Relaxed crystal structures

Sn7WO16 (Immm), relaxed in r2SCANh:
{"group": "Immm", "cell": {"a": 6.684, "b": 6.694, "c": 12.791}, "sites": [["Sn", "2a", 0, 0, 0], ["Sn", "4i", 0, 0, 0.25], ["Sn", "4j", 0.5, 0, 0.1246], ["Sn", "4j", 0.5, 0, 0.3745], ["W", "2c", 0.5, 0.5, 0], ["O", "4e", 0.3054, 0, 0], ["O", "4f", 0.2, 0.5, 0], ["O", "8l", 0, 0.1925, 0.3762], ["O", "8l", 0, 0.1948, 0.1245], ["O", "8m", 0.306, 0, 0.2497]]}

Sn7VO16 (Immm), relaxed in r2SCANh:
{"group": "Immm", "cell": {"a": 6.649, "b": 6.658, "c": 12.655}, "sites": [["Sn", "2a", 0, 0, 0], ["Sn", "4i", 0, 0, 0.2533], ["Sn", "4j", 0.5, 0, 0.1237], ["Sn", "4j", 0.5, 0, 0.3759], ["V", "2c", 0.5, 0.5, 0], ["O", "4e", 0.3039, 0, 0], ["O", "4f", 0.2056, 0.5, 0], ["O", "8l", 0, 0.1891, 0.382], ["O", "8l", 0, 0.1948, 0.1259], ["O", "8m", 0.3061, 0, 0.2496]]}

TiSn7O16 (Immm), no spin, relaxed in r2SCANh:
{"group": "Immm", "cell": {"a": 6.677, "b": 6.684, "c": 12.643}, "sites": [["Sn", "2a", 0, 0, 0], ["Sn", "4i", 0, 0, 0.2525], ["Sn", "4j", 0.5, 0, 0.1243], ["Sn", "4j", 0.5, 0, 0.3763], ["Ti", "2c", 0.5, 0.5, 0], ["O", "4e", 0.3044, 0, 0], ["O", "4f", 0.2012, 0.5, 0], ["O", "8l", 0, 0.1905, 0.3811], ["O", "8l", 0, 0.1944, 0.126], ["O", "8m", 0.3057, 0, 0.25]]}

AlSn7O16 (Immm), relaxed in r2SCANh:
{"group": "Immm", "cell": {"a": 6.652, "b": 6.668, "c": 12.589}, "sites": [["Al", "2a", 0, 0, 0], ["Sn", "2c", 0.5, 0.5, 0], ["Sn", "4i", 0, 0, 0.2447], ["Sn", "4j", 0.5, 0, 0.1235], ["Sn", "4j", 0.5, 0, 0.3759], ["O", "4g", 0, 0.294, 0], ["O", "4h", 0, 0.3032, 0.5], ["O", "8l", 0, 0.3057, 0.2505], ["O", "8m", 0.1887, 0, 0.1157], ["O", "8m", 0.1946, 0, 0.3735]]}

Sn7WO16 (Immm), relaxed in PBEsol:
{"group": "Immm", "cell": {"a": 6.735, "b": 6.737, "c": 12.972}, "sites": [["Sn", "2a", 0, 0, 0], ["Sn", "4i", 0, 0, 0.249], ["Sn", "4j", 0.5, 0, 0.1232], ["Sn", "4j", 0.5, 0, 0.3736], ["W", "2c", 0.5, 0.5, 0], ["O", "4e", 0.3053, 0, 0], ["O", "4f", 0.2057, 0.5, 0], ["O", "8l", 0, 0.186, 0.3821], ["O", "8l", 0, 0.1962, 0.1235], ["O", "8m", 0.3073, 0, 0.2486]]}

ScSn7O16 (Immm), relaxed in r2SCANh:
{"group": "Immm", "cell": {"a": 6.717, "b": 6.751, "c": 12.756}, "sites": [["Sc", "2a", 0, 0, 0], ["Sn", "2c", 0.5, 0.5, 0], ["Sn", "4i", 0, 0, 0.2491], ["Sn", "4j", 0.5, 0, 0.126], ["Sn", "4j", 0.5, 0, 0.3765], ["O", "4g", 0, 0.3071, 0], ["O", "4h", 0, 0.3059, 0.5], ["O", "8l", 0, 0.3054, 0.2486], ["O", "8m", 0.1933, 0, 0.3751], ["O", "8m", 0.1977, 0, 0.1279]]}

BiSn7O16 (Immm), relaxed in r2SCANh:
{"group": "Immm", "cell": {"a": 6.759, "b": 6.775, "c": 12.933}, "sites": [["Bi", "2a", 0, 0, 0], ["Sn", "2c", 0.5, 0.5, 0], ["Sn", "4i", 0, 0, 0.2539], ["Sn", "4j", 0.5, 0, 0.1262], ["Sn", "4j", 0.5, 0, 0.3726], ["O", "4g", 0, 0.3164, 0], ["O", "4h", 0, 0.308, 0.5], ["O", "8l", 0, 0.3053, 0.2496], ["O", "8m", 0.1938, 0, 0.3766], ["O", "8m", 0.1994, 0, 0.1338]]}

MnSn7O16 (Immm), relaxed in r2SCANh:
{"group": "Immm", "cell": {"a": 6.641, "b": 6.656, "c": 12.602}, "sites": [["Mn", "2a", 0, 0, 0], ["Sn", "2c", 0.5, 0.5, 0], ["Sn", "4i", 0, 0, 0.2458], ["Sn", "4j", 0.5, 0, 0.1237], ["Sn", "4j", 0.5, 0, 0.3769], ["O", "4e", 0.2948, 0, 0], ["O", "4f", 0.1965, 0.5, 0], ["O", "8l", 0, 0.1873, 0.1157], ["O", "8l", 0, 0.1945, 0.3733], ["O", "8m", 0.3064, 0, 0.2509]]}

HfSn7O16 (Immm), relaxed in r2SCANh:
{"group": "Immm", "cell": {"a": 6.72, "b": 6.732, "c": 12.771}, "sites": [["Hf", "2a", 0, 0, 0], ["Sn", "2c", 0.5, 0.5, 0], ["Sn", "4i", 0, 0, 0.2508], ["Sn", "4j", 0.5, 0, 0.1259], ["Sn", "4j", 0.5, 0, 0.3753], ["O", "4g", 0, 0.3071, 0], ["O", "4h", 0, 0.3064, 0.5], ["O", "8l", 0, 0.3053, 0.2493], ["O", "8m", 0.1941, 0, 0.3755], ["O", "8m", 0.1955, 0, 0.1264]]}

Sn7SbO16 (Immm), relaxed in r2SCANh:
{"group": "Immm", "cell": {"a": 6.728, "b": 6.75, "c": 12.84}, "sites": [["Sn", "2a", 0, 0, 0], ["Sn", "4i", 0, 0, 0.2484], ["Sn", "4j", 0.5, 0, 0.1244], ["Sn", "4j", 0.5, 0, 0.3739], ["Sb", "2c", 0.5, 0.5, 0], ["O", "4e", 0.3059, 0, 0], ["O", "4f", 0.1976, 0.5, 0], ["O", "8l", 0, 0.1916, 0.3769], ["O", "8l", 0, 0.195, 0.1245], ["O", "8m", 0.3056, 0, 0.2493]]}

Sn7GeO16 (Immm), no spin, relaxed in r2SCANh:
{"group": "Immm", "cell": {"a": 6.648, "b": 6.66, "c": 12.582}, "sites": [["Ge", "2a", 0, 0, 0], ["Sn", "2c", 0.5, 0.5, 0], ["Sn", "4i", 0, 0, 0.2456], ["Sn", "4j", 0.5, 0, 0.1235], ["Sn", "4j", 0.5, 0, 0.3767], ["O", "4e", 0.2948, 0, 0], ["O", "4f", 0.1965, 0.5, 0], ["O", "8l", 0, 0.1872, 0.115], ["O", "8l", 0, 0.1945, 0.3732], ["O", "8m", 0.3063, 0, 0.2509]]}
